Relaxed structures: P63/m Ti3Se4(10-10) on 4H SiC(11-20)

3 cells of Ti3Se4(10-10) on 2 of SiC(11-20), with [1-210] along [0001]; the film is strained by +2.1% and −0.5% in the plane and −0.4% along its normal. The learned potential PET-MAD placed the film on the substrate, for up to three pairs of terminations. DFT then relaxed up to 6 Å on each side of the interface, with the rest of the substrate held and the rest of the film rigid, and the same atoms of each slab alone.

The interface (96 C, 48 Se, 96 Si and 36 Ti atoms), relaxed in r2SCAN+rVV10:
276
Lattice="0 10.0628 0 -10.6485 0 0 0 0 50.4" pbc="T T F"
C -8.004 1.851 7.085
C -2.679 1.851 7.085
C -7.97 6.88 7.09
C -2.646 6.88 7.09
C -9.747 4.351 7.167
C -4.423 4.351 7.167
C -6.23 9.383 7.168
C -0.906 9.383 7.168
Si -7.798 0.123 7.327
Si -2.474 0.123 7.327
Si -8.181 5.153 7.331
Si -2.856 5.153 7.331
Si -9.568 2.62 7.355
Si -4.244 2.62 7.355
Si -6.407 7.652 7.357
Si -1.083 7.652 7.357
C -5.346 1.866 8.623
C -0.022 1.866 8.623
Si -7.104 2.509 8.576
Si -1.78 2.509 8.576
C -7.098 4.388 8.621
C -1.774 4.388 8.621
Si -5.347 5.022 8.602
Si -0.023 5.022 8.602
C -10.628 6.898 8.624
C -5.304 6.898 8.624
Si -8.872 7.544 8.577
Si -3.547 7.544 8.577
C -8.879 9.423 8.621
C -3.555 9.423 8.621
Si -10.631 10.053 8.604
Si -5.307 10.053 8.604
C -7.984 1.886 10.161
C -2.659 1.886 10.161
Si -9.764 2.518 10.192
Si -4.44 2.518 10.192
C -9.777 4.41 10.173
C -4.453 4.41 10.173
Si -8 5.029 10.188
Si -2.675 5.029 10.188
C -7.991 6.919 10.16
C -2.666 6.919 10.16
Si -6.21 7.549 10.192
Si -0.886 7.549 10.192
C -6.199 9.441 10.176
C -0.874 9.441 10.176
Si -7.976 10.06 10.188
Si -2.652 10.06 10.188
C -5.327 1.882 11.712
C -0.003 1.882 11.712
Si -7.102 2.513 11.706
Si -1.778 2.513 11.706
C -7.101 4.406 11.709
C -1.777 4.406 11.709
Si -5.327 5.027 11.712
Si -0.003 5.027 11.712
C -10.647 6.913 11.712
C -5.323 6.913 11.712
Si -8.872 7.545 11.706
Si -3.548 7.545 11.706
C -8.872 9.437 11.71
C -3.548 9.437 11.71
Si -10.646 10.059 11.712
Si -5.322 10.059 11.712
C -7.986 1.884 13.246
C -2.662 1.884 13.246
Si -9.761 2.515 13.246
Si -4.437 2.515 13.246
C -9.761 4.407 13.246
C -4.437 4.407 13.246
Si -7.986 5.03 13.246
Si -2.662 5.03 13.246
C -7.986 6.916 13.246
C -2.662 6.916 13.246
Si -6.212 7.546 13.246
Si -0.887 7.546 13.246
C -6.212 9.438 13.246
C -0.887 9.438 13.246
Si -7.986 10.062 13.246
Si -2.662 10.062 13.246
C -5.324 1.884 14.783
C 0 1.884 14.783
Si -7.099 2.515 14.783
Si -1.775 2.515 14.783
C -7.099 4.407 14.783
C -1.775 4.407 14.783
Si -5.324 5.03 14.783
Si 0 5.03 14.783
C -5.324 6.916 14.783
C 0 6.916 14.783
Si -8.874 7.546 14.783
Si -3.549 7.546 14.783
C -8.874 9.438 14.783
C -3.549 9.438 14.783
Si -5.324 10.062 14.783
Si 0 10.062 14.783
C -7.986 1.884 16.32
C -2.662 1.884 16.32
Si -9.761 2.515 16.32
Si -4.437 2.515 16.32
C -9.761 4.407 16.32
C -4.437 4.407 16.32
Si -7.986 5.03 16.32
Si -2.662 5.03 16.32
C -7.986 6.916 16.32
C -2.662 6.916 16.32
Si -6.212 7.546 16.32
Si -0.887 7.546 16.32
C -6.212 9.438 16.32
C -0.887 9.438 16.32
Si -7.986 10.062 16.32
Si -2.662 10.062 16.32
C -5.324 1.884 17.857
C 0 1.884 17.857
Si -7.099 2.515 17.857
Si -1.775 2.515 17.857
C -7.099 4.407 17.857
C -1.775 4.407 17.857
Si -5.324 5.03 17.857
Si 0 5.03 17.857
C -5.324 6.916 17.857
C 0 6.916 17.857
Si -8.874 7.546 17.857
Si -3.549 7.546 17.857
C -8.874 9.438 17.857
C -3.549 9.438 17.857
Si -5.324 10.062 17.857
Si 0 10.062 17.857
Si -7.985 0.003 19.397
Si -2.668 0.003 19.388
C -7.985 1.889 19.413
C -2.665 1.888 19.391
Si -9.758 2.518 19.392
Si -4.443 2.517 19.399
C -9.761 4.41 19.398
C -4.44 4.41 19.398
Si -7.984 5.027 19.402
Si -2.662 5.03 19.393
C -7.983 6.915 19.395
C -2.66 6.915 19.391
Si -6.208 7.55 19.401
Si -0.886 7.543 19.403
C -6.214 9.442 19.393
C -0.892 9.437 19.395
Si -5.326 0.002 20.928
C -5.328 1.889 20.941
C -0.003 1.882 20.93
Si -1.782 2.529 20.924
C -7.113 4.415 20.943
C -1.784 4.414 20.921
Si -5.338 5.045 20.926
Si -0.011 5.041 20.928
C -5.331 6.933 20.944
C -0.003 6.929 20.948
Si -8.872 7.551 20.925
Si -3.548 7.554 20.922
C -8.868 9.447 20.934
C -3.547 9.445 20.909
Si -10.639 10.061 20.912
Si -7.098 2.525 20.968
Si -9.741 2.531 22.436
Si -7.99 0.007 22.508
C -7.993 1.881 22.544
C -2.679 1.874 22.452
Si -4.439 2.529 22.478
C -9.751 4.396 22.486
C -4.422 4.404 22.48
Si -7.98 5.024 22.536
Si -2.654 5.023 22.508
C -7.967 6.908 22.485
C -2.631 6.9 22.467
Si -6.204 7.556 22.541
C -6.24 9.446 22.47
C -0.912 9.44 22.485
Si -2.686 10.057 22.48
Si -0.875 7.529 22.552
Si -10.506 0.058 23.804
Si -5.501 5.163 23.784
Si -9.067 7.621 23.773
Si -3.713 7.637 23.766
Si -5.264 0.001 23.928
Si -1.8 2.59 23.918
Si -0.171 5.095 23.857
C -3.608 9.368 23.88
C -5.294 1.888 23.982
C -0.047 1.88 23.973
C -7.063 4.382 23.986
C -1.779 4.372 23.958
C -5.308 6.9 24.029
C -8.925 9.373 23.967
Si -7.057 2.58 24.089
C -10.639 6.863 24.052
Se -9.887 2.863 25.494
Se -2.684 1.705 25.887
Ti -5.294 1.777 25.96
Se -6.324 9.666 25.973
Ti -7.884 1.735 26.838
Ti -0.759 2.064 27.378
Se -6.001 3.008 28.341
Se -0.627 9.952 28.534
Se -4.199 0.018 28.591
Se -7.831 9.965 28.601
Se -9.471 3.022 28.698
Se -2.424 3.102 28.84
Se -5.962 6.726 28.819
Se -9.503 6.687 28.869
Se -2.45 6.676 28.875
Ti -7.703 4.887 29.065
Ti -4.253 4.891 29.131
Ti -0.633 4.907 29.164
Ti -5.965 9.104 30.096
Ti -2.445 9.088 30.103
Ti -7.727 1.838 30.233
Ti -9.548 9.077 30.162
Ti -0.643 1.841 30.276
Ti -4.203 1.859 30.3
Ti -5.975 6.035 31.31
Ti -9.513 6.045 31.369
Ti -2.429 6.044 31.374
Se -7.73 4.194 31.475
Se -4.222 4.199 31.539
Se -0.626 4.206 31.567
Se -7.742 7.948 31.587
Se -4.204 7.943 31.584
Se -0.664 7.938 31.593
Se -9.523 0.933 31.848
Se -5.974 0.933 31.848
Se -2.424 0.933 31.848
Ti -9.523 8.769 33.291
Ti -5.974 8.769 33.291
Ti -2.424 8.769 33.291
Se -9.523 6.296 34.001
Se -5.974 6.296 34.001
Se -2.424 6.296 34.001
Se -7.748 9.724 34.834
Se -4.199 9.724 34.834
Se -0.649 9.724 34.834
Ti -7.748 7.251 35.544
Ti -4.199 7.251 35.544
Ti -0.649 7.251 35.544
Se -7.748 5.024 36.987
Se -4.199 5.024 36.987
Se -0.649 5.024 36.987
Se -9.523 8.025 37.27
Se -5.974 8.025 37.27
Se -2.424 8.025 37.27
Se -9.523 1.697 37.392
Se -5.974 1.697 37.392
Se -2.424 1.697 37.392
Ti -7.747 9.927 37.494
Ti -4.197 9.927 37.494
Ti -0.648 9.927 37.494
Ti -9.522 4.124 38.59
Ti -5.973 4.124 38.59
Ti -2.423 4.124 38.59
Ti -7.748 6.86 38.758
Ti -4.199 6.86 38.758
Ti -0.649 6.86 38.758
Ti -9.522 0.975 39.712
Ti -5.972 0.975 39.712
Ti -2.423 0.975 39.712
Se -7.748 9.26 40.01
Se -4.198 9.26 40.01
Se -0.649 9.26 40.01
Se -7.748 2.843 40.186
Se -4.199 2.843 40.186
Se -0.649 2.843 40.186
Se -9.523 6.019 40.358
Se -5.973 6.019 40.358
Se -2.424 6.019 40.358
Ti -9.519 3.993 41.776
Ti -5.969 3.993 41.776
Ti -2.42 3.993 41.776
Se -7.744 4.231 43.407
Se -4.194 4.231 43.407
Se -0.644 4.231 43.407

The strained slab of P63/m Ti3Se4(10-10) alone (48 Se and 36 Ti atoms), relaxed in r2SCAN+rVV10:
84
Lattice="0 10.0628 0 -10.6485 0 0 0 0 32" pbc="T T F"
Se -9.57 1.825 7.07
Se -6.021 1.825 7.07
Se -2.471 1.825 7.07
Ti -7.795 2.092 8.685
Ti -4.246 2.092 8.685
Ti -0.696 2.092 8.685
Se -7.795 0.029 10.056
Se -4.246 0.029 10.056
Se -0.697 0.029 10.056
Se -9.57 3.189 10.297
Se -6.021 3.189 10.297
Se -2.471 3.189 10.297
Se -9.57 6.828 10.425
Se -6.021 6.828 10.425
Se -2.471 6.828 10.425
Ti -7.795 5.042 10.725
Ti -4.246 5.042 10.725
Ti -0.696 5.042 10.725
Ti -9.57 9.212 11.65
Ti -6.021 9.212 11.65
Ti -2.471 9.212 11.65
Ti -7.795 1.924 11.816
Ti -4.246 1.924 11.816
Ti -0.697 1.924 11.816
Ti -9.57 6.15 12.915
Ti -6.021 6.15 12.915
Ti -2.471 6.15 12.915
Se -7.796 4.3 13.113
Se -4.246 4.3 13.113
Se -0.697 4.3 13.113
Se -7.796 8.066 13.132
Se -4.246 8.066 13.132
Se -0.697 8.066 13.132
Se -9.57 1.04 13.4
Se -6.021 1.04 13.4
Se -2.471 1.04 13.4
Ti -9.57 8.876 14.844
Ti -6.021 8.876 14.844
Ti -2.471 8.876 14.844
Se -9.57 6.403 15.554
Se -6.021 6.403 15.554
Se -2.471 6.403 15.554
Se -7.796 9.831 16.386
Se -4.246 9.831 16.386
Se -0.697 9.831 16.386
Ti -7.796 7.358 17.096
Ti -4.246 7.358 17.096
Ti -0.697 7.358 17.096
Se -7.796 5.132 18.54
Se -4.246 5.132 18.54
Se -0.697 5.132 18.54
Se -9.57 8.132 18.823
Se -6.021 8.132 18.823
Se -2.471 8.132 18.823
Se -9.57 1.805 18.945
Se -6.021 1.805 18.945
Se -2.471 1.805 18.945
Ti -7.794 10.034 19.047
Ti -4.245 10.034 19.047
Ti -0.695 10.034 19.047
Ti -9.57 4.231 20.143
Ti -6.02 4.231 20.143
Ti -2.47 4.231 20.143
Ti -7.796 6.967 20.311
Ti -4.246 6.967 20.311
Ti -0.697 6.967 20.311
Ti -9.569 1.082 21.265
Ti -6.019 1.082 21.265
Ti -2.47 1.082 21.265
Se -7.795 9.367 21.563
Se -4.245 9.367 21.563
Se -0.696 9.367 21.563
Se -7.795 2.95 21.739
Se -4.246 2.95 21.739
Se -0.696 2.95 21.739
Se -9.57 6.126 21.91
Se -6.021 6.126 21.91
Se -2.471 6.126 21.91
Ti -9.566 4.1 23.329
Ti -6.017 4.1 23.329
Ti -2.467 4.1 23.329
Se -7.791 4.338 24.96
Se -4.241 4.338 24.96
Se -0.692 4.338 24.96
